Relaxed structures from a DFT study of a free-standing (101) film of 8 cation layers cut from polar orthorhombic (Pca21) HfO2; polar axis c, with 4 H2O taken up on each face and 1 × (H⁺ taken off on the positive face and H⁺ added on the negative face) per 36 Å² cell

They can include metastable forms, forms that only their symmetry keeps from distorting, and reference structures, such as a clean host or a free molecule. Many lattices were held, and may come from another functional. Learned potentials proposed many of the starting structures, and made any amorphous part.

A film (16 H, 16 Hf and 40 O atoms), relaxed in r2SCAN+rVV10:
72
Lattice="5.0147 0 0 0 7.2581 0 0 0 33.3" pbc="T T F"
H 4.48 3.548 6.993
H 2.918 3.475 7.234
H 1.091 0.512 7.257
O 3.76 2.967 7.284
H 1.418 5.283 7.548
O 1.371 4.337 7.796
O 1.429 7.184 7.937
H 3.99 1.186 8.643
H 4.061 3.215 8.871
H 3.312 5.94 9.02
O 4.271 0.884 9.516
O 2.698 5.777 9.744
O 2.001 2.213 9.817
O 4.342 3.5 9.787
Hf 1.28 4.112 9.807
Hf 1.244 0.314 9.927
O 0.354 5.832 10.636
Hf 3.608 2.16 11.331
O 2.639 0.197 11.619
O 2.321 3.969 11.603
O 0.341 1.233 11.724
Hf 3.686 5.574 11.76
O 4.698 3.842 12.377
Hf 1.345 0.343 13.305
O 2.755 2.055 13.32
O 4.645 6.494 13.404
Hf 1.35 3.684 13.525
O 2.305 5.592 13.482
O 0.417 1.99 14.343
Hf 3.672 5.702 15.113
O 2.31 0.191 15.185
O 0.371 4.618 15.212
Hf 3.676 1.831 15.331
O 2.723 3.705 15.277
O 4.646 0.089 16.083
Hf 1.34 3.816 16.909
O 4.636 2.742 17.038
O 2.709 5.559 16.992
O 2.295 1.833 17.092
Hf 1.346 7.204 17.149
O 0.365 5.465 17.889
Hf 3.666 1.95 18.727
O 0.358 0.842 18.838
O 2.297 3.685 18.807
O 2.723 7.212 18.899
Hf 3.669 5.315 18.955
O 4.646 3.585 19.712
Hf 1.338 0.072 20.522
O 2.659 1.808 20.602
O 2.227 5.357 20.671
O 4.622 6.209 20.68
Hf 1.345 3.439 20.809
O 0.303 1.687 21.528
Hf 3.556 5.483 22.296
O 2.826 3.511 22.446
O 2.347 7.22 22.407
O 0.366 4.442 22.474
Hf 3.611 1.622 22.599
H 0.582 7.11 23.126
H 0.292 3.781 23.212
O 4.658 7.037 23.396
O 4.917 2.469 24.12
H 2.567 4.22 24.307
H 1.332 2.042 24.36
O 2.309 1.749 24.538
O 2.949 5.097 24.49
H 4.44 2.673 24.929
H 2.223 5.642 24.892
H 0.311 6.721 24.851
H 2.189 0.915 25.017
O 1.001 6.587 25.57
H 0.544 6.174 26.307

A film (16 H, 16 Hf and 40 O atoms), relaxed in r2SCAN+rVV10:
72
Lattice="5.0147 0 0 0 7.2581 0 0 0 33.6" pbc="T T F"
H 4.473 3.542 7.024
H 1.091 0.513 7.289
O 3.753 2.961 7.317
H 2.912 3.47 7.267
H 1.414 5.281 7.58
O 1.367 4.335 7.829
O 1.426 7.184 7.971
H 3.985 1.184 8.675
H 4.057 3.213 8.903
H 3.307 5.941 9.053
O 4.266 0.884 9.548
O 4.337 3.5 9.819
Hf 1.275 4.112 9.84
O 2.693 5.777 9.777
O 1.996 2.213 9.85
Hf 1.238 0.314 9.96
O 0.349 5.832 10.669
Hf 3.603 2.16 11.363
O 2.316 3.97 11.636
O 2.634 0.198 11.651
O 0.336 1.233 11.756
Hf 3.681 5.575 11.794
O 4.694 3.844 12.41
Hf 1.34 0.345 13.338
O 2.75 2.056 13.353
O 4.639 6.496 13.438
O 2.3 5.594 13.516
Hf 1.345 3.685 13.557
O 0.412 1.991 14.375
Hf 3.667 5.705 15.147
O 2.304 0.193 15.219
O 0.366 4.621 15.244
O 2.719 3.708 15.309
Hf 3.671 1.832 15.363
O 4.641 0.091 16.118
Hf 1.335 3.819 16.94
O 2.704 5.562 17.025
O 2.289 1.837 17.125
O 4.633 2.742 17.068
Hf 1.341 7.207 17.186
O 0.359 5.467 17.922
Hf 3.663 1.95 18.755
O 2.294 3.692 18.838
O 0.353 0.841 18.876
O 2.716 7.214 18.932
Hf 3.665 5.322 18.989
O 4.64 3.587 19.74
Hf 1.333 0.073 20.569
O 2.654 1.808 20.623
O 2.215 5.368 20.703
O 4.612 6.214 20.726
Hf 1.345 3.446 20.827
O 0.306 1.69 21.56
Hf 3.54 5.477 22.333
O 2.833 3.517 22.435
O 2.361 7.242 22.446
O 0.363 4.449 22.495
Hf 3.616 1.643 22.609
H 0.337 3.802 23.24
H 0.56 7.035 23.405
O 4.605 7.026 23.502
O 4.965 2.429 24.159
H 1.357 2.044 24.437
O 2.893 5.05 24.476
O 2.379 1.916 24.588
H 2.649 4.125 24.625
H 4.486 2.674 24.954
H 4.226 7.109 25.007
H 2.539 1.186 25.209
H 3.142 5.534 25.288
O 3.755 7.079 25.916
H 4.434 7.23 26.576

A film (16 H, 16 Hf and 40 O atoms), relaxed in r2SCAN+rVV10:
72
Lattice="5.0147 0 0 0 7.2581 0 0 0 34" pbc="T T F"
H 4.491 3.524 7.012
H 1.108 0.505 7.282
O 3.772 2.944 7.307
H 2.931 3.454 7.259
H 1.436 5.269 7.57
O 1.39 4.324 7.82
O 1.443 7.176 7.963
H 4.004 1.177 8.668
H 4.077 3.203 8.896
H 3.326 5.933 9.045
O 4.285 0.877 9.542
O 2.015 2.205 9.843
O 4.356 3.493 9.81
Hf 1.295 4.105 9.832
O 2.712 5.771 9.77
Hf 1.258 0.306 9.953
O 0.368 5.824 10.661
Hf 3.622 2.153 11.356
O 2.653 0.19 11.644
O 2.336 3.963 11.628
O 0.355 1.226 11.749
Hf 3.7 5.567 11.786
O 4.713 3.836 12.401
Hf 1.359 0.337 13.33
O 2.769 2.049 13.345
O 4.659 6.488 13.43
Hf 1.365 3.678 13.55
O 2.32 5.586 13.508
O 0.432 1.984 14.368
Hf 3.687 5.697 15.139
O 2.324 0.184 15.21
O 0.386 4.613 15.236
O 2.739 3.7 15.301
Hf 3.69 1.824 15.355
O 4.661 0.084 16.11
Hf 1.354 3.81 16.933
O 2.724 5.553 17.017
O 2.31 1.827 17.114
O 4.651 2.737 17.062
Hf 1.361 7.199 17.177
O 0.382 5.46 17.915
Hf 3.68 1.942 18.748
O 2.316 3.673 18.829
O 0.374 0.842 18.865
O 2.735 7.209 18.928
Hf 3.683 5.309 18.979
O 4.667 3.578 19.737
Hf 1.34 0.059 20.555
O 2.684 1.807 20.632
O 2.245 5.342 20.683
O 4.633 6.198 20.699
Hf 1.364 3.434 20.828
O 0.337 1.697 21.572
Hf 3.561 5.467 22.321
O 2.373 7.204 22.391
O 2.869 3.515 22.501
O 0.415 4.488 22.482
Hf 3.603 1.603 22.6
H 0.453 3.889 23.251
H 0.597 7.074 23.318
O 4.647 7.071 23.43
O 0.046 2.481 24.2
H 0.975 2.065 24.299
O 2.427 1.572 24.5
O 3.13 5.442 24.576
H 2.354 0.645 24.753
H 3.872 6.044 24.777
H 4.705 2.666 25.085
H 3.163 4.643 25.16
H 2.842 2.501 25.534
O 3.283 3.257 26.107
H 2.907 3.221 26.988
